Relaxed structures from a DFT study of an adatom of Ni on free-standing monolayer h-BN

They can include metastable forms and reference structures, such as a clean host or a free molecule. Learned potentials proposed many of the starting structures, and made any amorphous part.

A slab (B81N81Ni, charge -1, net moment 1 μB), relaxed in HSE06:
163
Lattice="22.4557 0 0 -11.2278 19.4472 0 0 0 16" pbc="T T F"
N 9.973 1.435 6.616
N 12.468 1.435 6.603
N 14.962 1.435 6.614
B 8.721 2.155 6.64
B 11.219 2.155 6.613
B 13.716 2.155 6.612
B 16.214 2.155 6.638
N 8.724 3.596 6.648
N 11.22 3.596 6.62
N 13.716 3.596 6.62
N 16.211 3.596 6.646
B 9.969 4.315 6.634
B 12.468 4.316 6.622
B 14.966 4.315 6.634
N 9.972 5.757 6.635
N 12.468 5.757 6.625
N 14.964 5.757 6.635
B 8.721 6.476 6.646
B 11.219 6.477 6.629
B 13.717 6.477 6.629
B 16.215 6.476 6.646
N -3.749 7.918 6.648
N 6.229 7.918 6.646
N 8.724 7.918 6.635
N 11.22 7.918 6.627
N 13.716 7.918 6.627
N 16.211 7.918 6.636
B -2.499 8.636 6.641
B -0.006 8.636 6.643
B 2.486 8.636 6.642
B 4.979 8.636 6.639
B 7.474 8.637 6.633
B 9.971 8.638 6.628
B 12.468 8.639 6.627
B 14.965 8.638 6.629
B 17.461 8.637 6.635
N -4.997 10.079 6.621
N -2.502 10.08 6.617
N -0.007 10.081 6.613
N 2.487 10.081 6.612
N 4.982 10.08 6.615
N 7.477 10.079 6.619
N 9.972 10.08 6.624
N 12.468 10.08 6.627
N 14.963 10.08 6.625
B -3.749 10.799 6.614
B -1.254 10.799 6.607
B 1.24 10.799 6.603
B 3.734 10.799 6.605
B 6.228 10.799 6.611
B 8.724 10.8 6.62
B 11.22 10.801 6.628
B 13.716 10.801 6.628
B 16.212 10.8 6.622
N -6.245 12.241 6.62
N -3.75 12.24 6.604
N -1.255 12.241 6.591
N 1.24 12.241 6.586
N 3.735 12.241 6.589
N 6.229 12.24 6.601
N 8.725 12.241 6.618
N 11.22 12.241 6.633
N 13.715 12.241 6.634
B -4.997 12.962 6.613
B -2.502 12.961 6.595
B -0.007 12.96 6.584
B 2.487 12.96 6.583
B 4.982 12.961 6.592
B 7.477 12.962 6.61
B 9.973 12.964 6.631
B 12.468 12.965 6.644
B 14.963 12.964 6.634
N -7.492 14.402 6.646
N -4.997 14.401 6.616
N -2.502 14.401 6.591
N -0.007 14.401 6.577
N 2.487 14.401 6.576
N 4.982 14.401 6.588
N 7.477 14.401 6.612
N 9.972 14.402 6.644
B -6.246 15.125 6.64
B -3.751 15.123 6.607
B -1.255 15.121 6.584
B 1.24 15.121 6.576
B 3.735 15.121 6.582
B 6.23 15.123 6.603
B 8.726 15.125 6.636
N -3.749 16.561 6.613
N -1.254 16.561 6.586
N 1.24 16.561 6.576
N 3.734 16.561 6.584
N 6.228 16.561 6.609
B -4.999 17.284 6.643
B -2.504 17.282 6.604
B -0.008 17.282 6.584
B 2.488 17.282 6.583
B 4.983 17.282 6.6
B 7.479 17.284 6.638
N -2.501 18.722 6.613
N -0.007 18.722 6.59
N 2.487 18.722 6.589
N 4.981 18.722 6.61
B -3.753 19.443 6.643
B -1.257 19.442 6.606
B 1.24 19.442 6.594
B 3.736 19.442 6.604
B 6.233 19.443 6.639
N 4.985 1.434 6.73
N 7.479 1.435 6.656
N 17.457 1.435 6.653
N 19.95 1.434 6.726
B 6.223 2.154 6.7
B 18.713 2.154 6.697
N 6.229 3.596 6.71
N 18.706 3.596 6.709
B 7.47 4.314 6.675
B 17.465 4.314 6.675
N -2.501 5.757 6.711
N -0.007 5.761 6.729
N 2.487 5.761 6.728
N 4.981 5.758 6.71
N 7.476 5.757 6.666
N 17.459 5.757 6.667
B -1.249 6.473 6.7
B 1.24 6.474 6.709
B 3.729 6.473 6.699
B 6.223 6.474 6.675
B 18.712 6.474 6.676
N -1.255 7.92 6.656
N 1.24 7.922 6.659
N 3.734 7.92 6.655
N 12.468 14.402 6.664
B 11.221 15.129 6.672
B 13.715 15.129 6.674
N -8.74 16.563 6.709
N -6.244 16.562 6.655
N 8.724 16.562 6.651
N 11.22 16.563 6.706
B -7.494 17.29 6.699
B 9.974 17.29 6.695
N -7.49 18.721 6.729
N -4.995 18.721 6.659
N 7.475 18.721 6.654
N 9.969 18.721 6.724
B -6.249 19.445 6.71
B 8.729 19.445 6.705
B 2.489 0.011 6.828
B 22.447 0.011 6.824
B 3.722 2.148 6.828
B 21.213 2.147 6.825
N -1.255 3.597 6.828
N 3.735 3.597 6.828
B -2.491 4.31 6.754
B 0.006 4.311 6.827
B 2.474 4.311 6.827
B 4.971 4.31 6.754
B -9.988 17.296 6.752
N -9.988 18.722 6.826
N -0.021 1.429 6.912
N 2.5 1.429 6.916
N 1.24 3.612 6.914
B 1.239 2.157 7.268
Ni 1.248 2.153 9.424

A slab (B81N81Ni, charge -1, net moment 1 μB), relaxed in HSE06:
163
Lattice="22.4557 0 0 -11.2278 19.4472 0 0 0 16" pbc="T T F"
B 7.483 0 6.639
B 9.979 -0.001 6.611
B 12.475 -0.001 6.603
B 14.972 -0.001 6.613
B 17.468 0 6.642
N 7.486 1.439 6.649
N 9.981 1.439 6.618
N 12.475 1.44 6.61
N 14.97 1.439 6.621
B 8.729 2.159 6.638
B 11.227 2.159 6.617
B 13.724 2.159 6.619
B 16.222 2.159 6.642
N 8.732 3.6 6.645
N 11.228 3.6 6.624
N 13.723 3.6 6.626
N 16.219 3.6 6.649
B 9.977 4.319 6.636
B 12.475 4.32 6.627
B 14.974 4.319 6.639
N 9.98 5.761 6.638
N 12.475 5.761 6.631
N 14.971 5.761 6.641
B 8.729 6.48 6.647
B 11.226 6.481 6.634
B 13.724 6.481 6.636
N 6.237 7.923 6.649
N 8.732 7.922 6.639
N 11.228 7.923 6.634
N 13.723 7.923 6.636
N 16.219 7.922 6.644
B -4.987 8.641 6.643
B -2.492 8.641 6.648
B 0.001 8.641 6.648
B 2.494 8.641 6.646
B 4.987 8.641 6.644
B 7.482 8.641 6.639
B 9.978 8.642 6.635
B 12.475 8.643 6.635
B 14.972 8.642 6.638
N -4.989 10.084 6.632
N -2.495 10.084 6.629
N 0 10.085 6.624
N 2.495 10.085 6.623
N 4.99 10.084 6.625
N 7.485 10.084 6.628
N 9.98 10.084 6.632
N 12.475 10.084 6.636
N 14.971 10.084 6.635
B -6.236 10.805 6.633
B -3.741 10.803 6.627
B -1.247 10.803 6.62
B 1.248 10.803 6.617
B 3.742 10.803 6.618
B 6.236 10.803 6.622
B 8.732 10.805 6.629
B 11.227 10.806 6.636
B 13.723 10.806 6.638
N -6.237 12.245 6.631
N -3.742 12.245 6.618
N -1.247 12.245 6.608
N 1.248 12.245 6.603
N 3.742 12.245 6.606
N 6.237 12.245 6.614
N 8.732 12.245 6.628
N 11.228 12.245 6.641
N 13.723 12.245 6.643
B -7.485 12.968 6.642
B -4.99 12.966 6.625
B -2.495 12.965 6.61
B 0 12.964 6.602
B 2.495 12.964 6.601
B 4.99 12.965 6.608
B 7.485 12.966 6.622
B 9.98 12.968 6.64
N -4.989 14.405 6.625
N -2.494 14.405 6.605
N 0 14.405 6.595
N 2.495 14.405 6.595
N 4.989 14.405 6.604
N 7.484 14.405 6.623
N 9.98 14.406 6.649
B -6.238 15.129 6.643
B -3.743 15.127 6.616
B -1.248 15.126 6.599
B 1.248 15.125 6.594
B 3.743 15.126 6.599
B 6.238 15.127 6.615
B 8.733 15.129 6.642
N -3.741 16.565 6.618
N -1.247 16.565 6.598
N 1.248 16.566 6.593
N 3.742 16.565 6.599
N 6.236 16.565 6.619
B -4.991 17.289 6.641
B -2.496 17.287 6.61
B 0 17.286 6.597
B 2.495 17.286 6.597
B 4.991 17.287 6.612
B 7.486 17.289 6.643
N -2.494 18.726 6.615
N 0 18.726 6.6
N 2.495 18.726 6.601
N 4.989 18.726 6.618
B 4.986 0.002 6.698
B 19.964 0.002 6.701
N 4.993 1.438 6.714
N 17.464 1.439 6.654
N 19.958 1.438 6.719
B 6.231 2.158 6.689
B 18.72 2.158 6.694
N 6.237 3.6 6.701
N 18.714 3.6 6.705
B -2.483 4.314 6.748
B 4.978 4.314 6.743
B 7.478 4.318 6.67
B 17.473 4.318 6.675
N -2.494 5.762 6.707
N 0 5.765 6.722
N 2.495 5.765 6.721
N 4.989 5.762 6.703
N 7.484 5.761 6.664
N 17.467 5.761 6.669
B -3.736 6.478 6.677
B -1.242 6.477 6.697
B 1.248 6.478 6.705
B 3.737 6.477 6.694
B 6.231 6.478 6.673
B 16.222 6.48 6.651
N -3.741 7.923 6.654
N -1.247 7.924 6.659
N 1.248 7.926 6.66
N 3.742 7.924 6.656
B 12.475 12.969 6.651
N -7.485 14.406 6.651
N 12.475 14.406 6.668
B -8.733 15.133 6.675
B 11.228 15.133 6.674
N -8.732 16.567 6.704
N -6.236 16.566 6.653
N 8.731 16.566 6.654
N 11.227 16.567 6.704
B -9.98 17.3 6.746
B -7.486 17.294 6.692
B 9.981 17.294 6.693
N -7.482 18.725 6.716
N -4.987 18.725 6.652
N 7.482 18.725 6.655
N 9.977 18.725 6.719
B -0.001 0.015 6.814
B 2.496 0.015 6.813
B -1.235 2.152 6.815
B 3.73 2.152 6.811
N -1.248 3.601 6.817
N 3.743 3.601 6.814
B 0.014 4.315 6.817
B 2.481 4.315 6.815
N -9.98 18.727 6.816
N -0.013 1.433 6.899
N 2.508 1.433 6.897
N 1.248 3.616 6.901
B 1.248 2.159 7.254
Ni 1.253 2.179 9.407

A slab (B81N81Ni, charge -2), relaxed in r2SCAN+rVV10:
163
Lattice="22.4948 0 0 -11.2474 19.4811 0 0 0 16" pbc="T T F"
N -1.249 12.266 7.15
N 9.998 18.76 7.05
B 4.998 -0.002 7.192
B 7.498 -0.001 7.176
B 9.998 -0.001 7.171
B 12.498 -0.001 7.177
B 14.998 -0.002 7.192
N 2.501 1.444 7.221
N 5 1.443 7.196
N 7.499 1.443 7.18
N 9.998 1.443 7.175
N 12.497 1.443 7.18
N 14.996 1.443 7.196
N 17.495 1.444 7.221
N 0.002 1.457 7.226
N 19.994 1.457 7.225
B -1.249 2.168 7.213
B 1.245 2.165 7.22
B 3.745 2.162 7.206
B 6.246 2.163 7.188
B 8.748 2.164 7.178
B 11.248 2.164 7.178
B 13.75 2.163 7.188
B 16.252 2.162 7.206
B 18.751 2.165 7.219
N -1.249 3.617 7.187
N 1.251 3.614 7.198
N 3.75 3.609 7.196
N 6.249 3.608 7.186
N 8.748 3.607 7.179
N 11.248 3.607 7.179
N 13.747 3.608 7.186
N 16.246 3.609 7.196
N 18.745 3.614 7.198
B -2.498 4.331 7.187
B 0 4.331 7.187
B 2.498 4.329 7.192
B 4.997 4.328 7.188
B 7.497 4.329 7.181
B 9.998 4.329 7.179
B 12.499 4.329 7.182
B 14.999 4.328 7.188
B 17.499 4.329 7.192
N -2.499 5.777 7.174
N 0.001 5.777 7.175
N 2.5 5.775 7.179
N 4.999 5.773 7.18
N 7.499 5.772 7.179
N 9.998 5.772 7.179
N 12.497 5.772 7.18
N 14.997 5.773 7.181
N 17.496 5.775 7.179
B -3.748 6.495 7.173
B -1.249 6.495 7.17
B 1.249 6.495 7.173
B 3.748 6.494 7.176
B 6.248 6.494 7.178
B 8.748 6.494 7.179
B 11.248 6.494 7.179
B 13.748 6.494 7.179
B 16.248 6.494 7.177
N -3.749 7.939 7.164
N -1.249 7.94 7.161
N 1.25 7.939 7.164
N 3.749 7.938 7.169
N 6.249 7.937 7.175
N 8.748 7.937 7.179
N 11.248 7.937 7.18
N 13.747 7.937 7.176
N 16.247 7.938 7.17
B -4.998 8.659 7.164
B -2.499 8.659 7.159
B 0 8.659 7.159
B 2.499 8.659 7.164
B 4.999 8.659 7.171
B 7.498 8.659 7.178
B 9.998 8.66 7.182
B 12.498 8.659 7.179
B 14.997 8.659 7.172
N -4.998 10.102 7.16
N -2.499 10.102 7.153
N 0 10.102 7.153
N 2.499 10.102 7.16
N 4.998 10.101 7.17
N 7.498 10.101 7.181
N 9.998 10.101 7.187
N 12.498 10.101 7.181
N 14.998 10.101 7.17
B -6.248 10.823 7.164
B -3.748 10.823 7.155
B -1.249 10.823 7.152
B 1.25 10.823 7.155
B 3.749 10.823 7.164
B 6.248 10.823 7.177
B 8.748 10.825 7.188
B 11.248 10.825 7.188
B 13.748 10.823 7.177
N -6.246 12.264 7.164
N -3.748 12.265 7.153
N 1.249 12.265 7.153
N 3.747 12.264 7.164
N 6.246 12.264 7.18
N 8.747 12.265 7.197
N 11.249 12.265 7.197
N 13.75 12.264 7.179
B -7.497 12.987 7.173
B -4.998 12.987 7.159
B -2.499 12.987 7.152
B 0 12.987 7.152
B 2.499 12.987 7.159
B 4.998 12.987 7.173
B 7.498 12.989 7.193
B 9.998 12.993 7.207
B 12.498 12.989 7.193
N -7.494 14.427 7.175
N -4.996 14.429 7.16
N -2.498 14.429 7.153
N -0.001 14.429 7.153
N 2.497 14.429 7.161
N 4.995 14.427 7.175
N 7.494 14.426 7.198
N 9.998 14.428 7.221
N 12.502 14.426 7.198
B -8.746 15.151 7.187
B -6.247 15.151 7.17
B -3.748 15.151 7.159
B -1.249 15.151 7.155
B 1.249 15.151 7.159
B 3.748 15.151 7.17
B 6.247 15.151 7.188
B 8.746 15.156 7.219
B 11.251 15.156 7.219
N -8.74 16.59 7.187
N -6.243 16.593 7.174
N -3.747 16.594 7.163
N -1.249 16.594 7.159
N 1.248 16.594 7.163
N 3.745 16.593 7.175
N 6.241 16.59 7.187
N 8.737 16.586 7.226
N 11.259 16.586 7.225
B -9.995 17.315 7.213
B -7.497 17.315 7.187
B -4.998 17.315 7.173
B -2.499 17.316 7.164
B 0 17.316 7.164
B 2.499 17.315 7.173
B 4.998 17.315 7.188
B 7.496 17.315 7.213
N -9.984 18.754 7.225
N -7.492 18.757 7.198
N -4.996 18.758 7.179
N -2.498 18.759 7.169
N -0.001 18.759 7.169
N 2.497 18.758 7.179
N 4.993 18.757 7.198
N 7.485 18.754 7.225
B -8.75 19.477 7.219
B 6.251 19.477 7.219
B 0 0 7.295
B 19.996 0 7.294
B 9.998 17.317 7.294
Ni 10.001 18.759 8.95

A slab (B81N81Ni, charge +2, net moment 2 μB), relaxed in HSE06:
163
Lattice="22.4557 0 0 -11.2278 19.4472 0 0 0 16" pbc="T T F"
B 7.488 0.004 7.036
B 9.979 0.001 6.994
B 12.471 0.003 6.978
B 14.965 0.004 6.985
B 17.453 0.005 7.019
N 9.978 1.442 7.007
N 12.472 1.442 6.981
N 14.966 1.442 6.979
N 17.46 1.444 7.004
B 8.731 2.164 7.036
B 11.227 2.163 6.997
B 13.718 2.162 6.979
B 16.211 2.165 6.986
B 18.703 2.169 7.022
N 8.731 3.603 7.049
N 11.225 3.603 7.009
N 13.719 3.603 6.984
N 16.214 3.604 6.983
N 18.709 3.604 7.012
B 9.978 4.322 7.034
B 12.471 4.324 7
B 14.968 4.325 6.983
B 17.459 4.324 6.992
B 19.954 4.327 7.031
N -2.498 5.764 7.019
N 9.978 5.763 7.047
N 12.472 5.764 7.013
N 14.967 5.764 6.989
N 17.462 5.765 6.99
B -3.745 6.485 6.999
B -1.25 6.483 7.034
B 11.227 6.484 7.037
B 13.72 6.482 7.005
B 16.213 6.485 6.989
N -3.745 7.924 6.993
N -1.25 7.924 7.02
N 13.72 7.924 7.018
N 16.215 7.925 6.992
B -2.498 8.645 6.999
B -0.001 8.645 7.03
B 12.471 8.643 7.045
B 14.969 8.644 7.007
B 17.463 8.643 6.989
N -4.992 10.084 6.987
N -2.497 10.085 6.989
N -0.002 10.084 7.015
N 14.968 10.084 7.015
B -3.743 10.805 6.982
B -1.249 10.803 6.994
B 1.244 10.806 7.025
B 13.721 10.8 7.046
B 16.215 10.803 6.998
N -6.24 12.245 6.999
N -3.745 12.246 6.975
N -1.249 12.245 6.983
N 1.246 12.246 7.012
B -4.991 12.963 6.982
B -2.498 12.967 6.974
B 0 12.967 6.99
B 2.493 12.964 7.024
B 14.971 12.959 7.028
N -7.487 14.404 7.028
N -4.992 14.406 6.981
N -2.497 14.407 6.971
N -0.002 14.406 6.981
N 2.493 14.407 7.011
B -6.236 15.125 7.003
B -3.742 15.127 6.977
B -1.249 15.125 6.973
B 1.244 15.128 6.989
B 3.741 15.128 7.025
N -6.237 16.568 7.024
N -3.744 16.568 6.991
N -1.249 16.567 6.975
N 1.246 16.567 6.981
N 3.74 16.568 7.009
B -4.985 17.289 7.021
B -2.496 17.289 6.988
B -0.001 17.289 6.976
B 2.491 17.287 6.987
B 4.983 17.289 7.023
N -2.497 18.729 7.003
N -0.003 18.728 6.979
N 2.491 18.729 6.979
N 4.986 18.729 7.005
B 4.998 0.006 7.111
B 19.938 0.013 7.083
N 4.99 1.442 7.132
N 7.484 1.443 7.056
N 19.955 1.445 7.062
B 6.241 2.164 7.095
B 21.197 2.171 7.09
N -1.251 3.603 7.069
N 1.246 3.601 7.135
N 3.741 3.602 7.139
N 6.237 3.603 7.098
B -0.003 4.326 7.09
B 2.495 4.325 7.128
B 4.99 4.326 7.113
B 7.486 4.324 7.075
N -0.002 5.762 7.067
N 2.493 5.763 7.103
N 4.988 5.763 7.103
N 7.483 5.764 7.081
B 1.245 6.485 7.076
B 3.742 6.485 7.097
B 6.236 6.483 7.092
B 8.729 6.484 7.07
N 1.245 7.923 7.057
N 3.741 7.924 7.084
N 6.235 7.924 7.093
N 8.73 7.924 7.083
N 11.226 7.924 7.055
B 2.493 8.643 7.064
B 4.987 8.645 7.087
B 7.484 8.644 7.093
B 9.978 8.641 7.08
N 2.493 10.085 7.05
N 4.988 10.085 7.083
N 7.483 10.085 7.105
N 9.978 10.083 7.104
N 12.473 10.084 7.066
B 3.742 10.806 7.062
B 6.235 10.803 7.097
B 8.729 10.802 7.116
B 11.227 10.8 7.102
N 3.741 12.246 7.052
N 6.236 12.246 7.1
N 8.731 12.245 7.141
N 11.226 12.244 7.139
N 13.72 12.244 7.062
B 4.987 12.966 7.071
B 7.483 12.963 7.126
B 12.474 12.955 7.117
N 4.989 14.407 7.06
N 7.484 14.407 7.132
B -8.727 15.112 7.074
B 6.232 15.126 7.084
N -8.724 16.561 7.061
N 6.234 16.568 7.063
B -7.471 17.288 7.072
B 7.471 17.291 7.087
N -4.991 18.729 7.053
N 7.479 18.73 7.059
N 9.971 18.732 7.15
B 2.517 0.015 7.237
B 22.436 0.024 7.188
N -0.004 1.445 7.154
N 2.494 1.441 7.211
B 1.248 2.171 7.171
B 3.749 2.168 7.161
B 9.977 12.956 7.164
N 9.979 14.406 7.213
N 12.473 14.406 7.155
B 8.724 15.12 7.17
B 11.226 15.099 7.239
N 8.727 16.568 7.153
B -9.947 17.267 7.166
B 9.95 17.291 7.188
N -7.487 18.728 7.151
N 11.228 16.575 7.326
N -9.987 18.722 7.326
Ni 11.611 17.788 9.029

A slab (B81N81Ni, charge +1, net moment 1 μB), relaxed in HSE06:
163
Lattice="22.4557 0 0 -11.2278 19.4472 0 0 0 16" pbc="T T F"
N -0.008 5.766 7.038
N 2.491 5.766 7.037
B -1.26 6.491 7.043
B 1.241 6.491 7.02
B 3.742 6.491 7.042
N -3.75 7.924 7.036
N -1.255 7.925 7.021
N 1.241 7.924 7.005
N 3.738 7.925 7.02
N 6.233 7.924 7.034
N 8.727 7.924 7.039
N 11.222 7.923 7.039
N 13.716 7.923 7.04
N 16.211 7.924 7.041
B -2.505 8.647 7.022
B -0.008 8.648 7.007
B 2.49 8.648 7.007
B 4.987 8.647 7.021
B 7.482 8.645 7.029
B 9.975 8.643 7.03
B 12.469 8.643 7.03
B 14.963 8.643 7.031
B 17.457 8.645 7.03
N -4.997 10.084 7.017
N -2.502 10.085 7.012
N -0.007 10.085 7.003
N 2.489 10.085 7.004
N 4.985 10.085 7.012
N 7.48 10.084 7.017
N 9.974 10.084 7.017
N 12.469 10.083 7.016
N 14.964 10.084 7.017
B -3.75 10.805 7.013
B -1.255 10.806 7.008
B 1.241 10.807 7.004
B 3.737 10.806 7.009
B 6.233 10.805 7.014
B 8.727 10.803 7.015
B 11.222 10.801 7.013
B 13.716 10.801 7.013
B 16.211 10.803 7.014
N -6.244 12.244 7.014
N -3.749 12.245 7.016
N -1.254 12.246 7.014
N 1.241 12.246 7.013
N 3.737 12.246 7.015
N 6.232 12.245 7.017
N 8.727 12.244 7.015
N 11.222 12.243 7.011
N 13.717 12.243 7.01
B -4.996 12.963 7.019
B -2.502 12.966 7.021
B -0.006 12.967 7.019
B 2.489 12.967 7.02
B 4.984 12.966 7.023
B 7.479 12.963 7.021
B 9.974 12.959 7.016
B 12.469 12.958 7.013
B 14.965 12.959 7.015
N -7.491 14.404 7.028
N -4.997 14.406 7.034
N -2.502 14.407 7.036
N -0.007 14.407 7.036
N 2.489 14.407 7.037
N 4.985 14.407 7.039
N 7.479 14.406 7.037
N 9.974 14.404 7.029
N 12.469 14.403 7.024
B -6.242 15.12 7.042
B -3.748 15.125 7.047
B -1.253 15.127 7.046
B 1.241 15.127 7.046
B 3.736 15.127 7.048
B 8.725 15.12 7.045
B 11.22 15.114 7.037
B 13.718 15.114 7.036
B 7.484 0.002 7.129
B 9.976 0.002 7.104
B 12.469 0.002 7.096
B 14.962 0.002 7.107
B 17.454 0.002 7.133
N 7.479 1.443 7.141
N 9.974 1.443 7.111
N 12.469 1.443 7.102
N 14.964 1.443 7.114
N 17.459 1.443 7.145
B 8.732 2.165 7.12
B 11.223 2.164 7.102
B 13.715 2.164 7.104
B 16.207 2.165 7.124
N 1.241 3.616 7.052
N 6.232 3.604 7.139
N 8.727 3.603 7.11
N 11.222 3.603 7.095
N 13.716 3.603 7.096
N 16.211 3.604 7.114
N 18.706 3.604 7.144
B -0.015 4.339 7.074
B 2.498 4.339 7.073
B 4.994 4.331 7.119
B 7.486 4.327 7.109
B 9.977 4.325 7.091
B 12.469 4.324 7.086
B 14.961 4.325 7.094
B 17.452 4.327 7.113
B 19.944 4.331 7.122
N -2.503 5.764 7.074
N 4.985 5.764 7.071
N 7.48 5.764 7.078
N 9.975 5.763 7.072
N 12.469 5.763 7.069
N 14.964 5.764 7.074
N 17.458 5.764 7.082
B 6.237 6.487 7.06
B 8.73 6.485 7.062
B 11.223 6.484 7.059
B 13.715 6.484 7.06
B 16.208 6.485 7.065
B 18.701 6.487 7.063
B 6.23 15.125 7.05
N -8.738 16.563 7.065
N -6.244 16.566 7.073
N -3.75 16.568 7.073
N -1.255 16.568 7.068
N 1.241 16.568 7.066
N 3.737 16.568 7.071
N 6.233 16.568 7.078
N 8.727 16.566 7.076
N 11.221 16.563 7.067
B -7.487 17.274 7.089
B -4.993 17.284 7.092
B -2.5 17.287 7.083
B -0.006 17.288 7.076
B 2.488 17.288 7.077
B 4.982 17.287 7.087
B 7.476 17.284 7.096
B 9.969 17.274 7.091
B 12.469 17.262 7.082
N -9.987 18.72 7.137
N -7.49 18.725 7.144
N -4.998 18.729 7.132
N -2.502 18.729 7.107
N -0.007 18.729 7.092
N 2.489 18.729 7.094
N 4.985 18.729 7.111
N 7.48 18.729 7.137
N 9.972 18.725 7.147
B 4.994 -0.001 7.164
B 19.944 -0.001 7.167
N 4.983 1.443 7.205
N 19.955 1.443 7.209
B 1.241 2.205 7.15
B 3.761 2.177 7.229
B 6.242 2.167 7.161
B 18.696 2.167 7.166
B 21.177 2.177 7.231
N -1.254 3.603 7.153
N 3.736 3.603 7.151
B -8.727 19.422 7.173
B 11.21 19.422 7.174
N 0.001 1.44 7.309
N 2.481 1.44 7.308
Ni 1.242 1.128 8.997

A slab (B81N81Ni, net moment 2 μB), relaxed in HSE06:
163
Lattice="22.4557 0 0 -11.2278 19.4472 0 0 0 16" pbc="T T F"
N 4.99 1.432 0.048
N 7.485 1.432 0.039
N 9.98 1.432 0.035
N 12.475 1.432 0.034
N 14.97 1.432 0.035
N 17.466 1.432 0.039
N 19.961 1.432 0.048
B 6.239 2.152 0.045
B 8.733 2.152 0.038
B 11.228 2.152 0.035
B 13.723 2.152 0.035
B 16.218 2.152 0.038
B 18.712 2.152 0.045
N 6.239 3.593 0.045
N 8.733 3.593 0.038
N 11.228 3.593 0.035
N 13.723 3.593 0.035
N 16.217 3.593 0.038
N 18.712 3.593 0.046
B 7.487 4.313 0.042
B 9.981 4.313 0.037
B 12.475 4.313 0.035
B 14.97 4.313 0.037
B 17.464 4.313 0.042
N 7.486 5.754 0.042
N 9.981 5.754 0.037
N 12.475 5.754 0.035
N 14.97 5.754 0.037
N 17.465 5.754 0.042
B 6.239 6.475 0.046
B 8.734 6.474 0.039
B 11.228 6.474 0.036
B 13.723 6.474 0.036
B 16.217 6.474 0.04
B 18.711 6.475 0.047
N -3.743 7.915 0.044
N -1.248 7.915 0.048
N 3.743 7.915 0.048
N 6.238 7.915 0.042
N 8.733 7.914 0.038
N 11.228 7.914 0.035
N 13.723 7.914 0.036
N 16.218 7.914 0.039
B -2.496 8.635 0.045
B -0.001 8.635 0.049
B 2.496 8.635 0.049
B 4.991 8.635 0.044
B 7.486 8.635 0.039
B 9.981 8.635 0.036
B 12.475 8.635 0.035
B 14.97 8.635 0.037
B 17.465 8.635 0.04
N -4.99 10.075 0.038
N -2.495 10.075 0.042
N 0 10.075 0.044
N 2.495 10.075 0.044
N 4.991 10.075 0.04
N 7.486 10.075 0.037
N 9.981 10.075 0.035
N 12.475 10.075 0.034
N 14.97 10.075 0.036
B -3.743 10.796 0.039
B -1.248 10.796 0.042
B 1.248 10.795 0.043
B 3.743 10.796 0.041
B 6.238 10.796 0.038
B 8.733 10.795 0.035
B 11.228 10.795 0.034
B 13.723 10.795 0.035
B 16.218 10.795 0.036
N -6.238 12.236 0.035
N -3.743 12.236 0.037
N -1.248 12.236 0.039
N 1.248 12.236 0.039
N 3.743 12.236 0.038
N 6.238 12.236 0.036
N 8.733 12.236 0.034
N 11.228 12.236 0.034
N 13.723 12.236 0.034
B -4.99 12.956 0.036
B -2.495 12.956 0.037
B 0 12.956 0.038
B 2.495 12.956 0.038
B 4.99 12.956 0.036
B 7.485 12.956 0.035
B 9.98 12.956 0.034
B 12.475 12.956 0.034
B 14.97 12.956 0.035
N -7.485 14.396 0.035
N -4.99 14.397 0.035
N -2.495 14.397 0.035
N 0 14.397 0.036
N 2.495 14.397 0.035
N 4.99 14.397 0.034
N 7.485 14.397 0.034
N 9.98 14.396 0.034
N 12.475 14.396 0.035
B -6.238 15.116 0.036
B -3.743 15.117 0.035
B -1.247 15.117 0.035
B 1.248 15.117 0.035
B 3.743 15.117 0.035
B 6.238 15.117 0.034
B 8.733 15.116 0.035
B 11.228 15.116 0.036
B 13.723 15.116 0.036
N -8.733 16.557 0.039
N -6.238 16.557 0.037
N -3.743 16.557 0.035
N -1.248 16.557 0.034
N 1.248 16.557 0.034
N 3.743 16.557 0.034
N 6.238 16.557 0.034
N 8.733 16.557 0.036
N 11.228 16.557 0.038
B -7.485 17.276 0.04
B -4.99 17.277 0.037
B -2.495 17.278 0.035
B 0 17.278 0.034
B 2.495 17.278 0.034
B 4.99 17.278 0.035
B 7.485 17.277 0.036
B 9.98 17.276 0.039
B 12.475 17.276 0.042
N -9.98 18.717 0.049
N -7.485 18.717 0.043
N -4.99 18.718 0.039
N -2.495 18.718 0.035
N 0 18.718 0.034
N 2.495 18.718 0.033
N 4.99 18.718 0.035
N 7.485 18.718 0.039
N 9.98 18.717 0.043
B -6.237 19.438 0.044
B -3.742 19.438 0.038
B -1.247 19.438 0.035
B 1.248 19.438 0.034
B 3.743 19.438 0.035
B 6.238 19.438 0.038
B 8.732 19.438 0.044
N -0.001 1.43 0.065
N 2.496 1.43 0.065
B 1.248 2.138 0.096
B 3.745 2.151 0.063
B 21.206 2.151 0.063
N -1.25 3.593 0.066
N 1.248 3.592 0.14
N 3.745 3.593 0.066
B -0.012 4.319 0.094
B 2.507 4.319 0.095
B 4.994 4.314 0.055
B 19.957 4.314 0.055
N -2.496 5.754 0.053
N -0.001 5.755 0.064
N 2.496 5.755 0.064
N 4.991 5.754 0.052
B -1.251 6.476 0.055
B 1.248 6.476 0.064
B 3.746 6.476 0.055
N 1.248 7.914 0.053
B -8.732 19.435 0.053
B 11.227 19.435 0.052
Ni 1.253 3.571 2.42
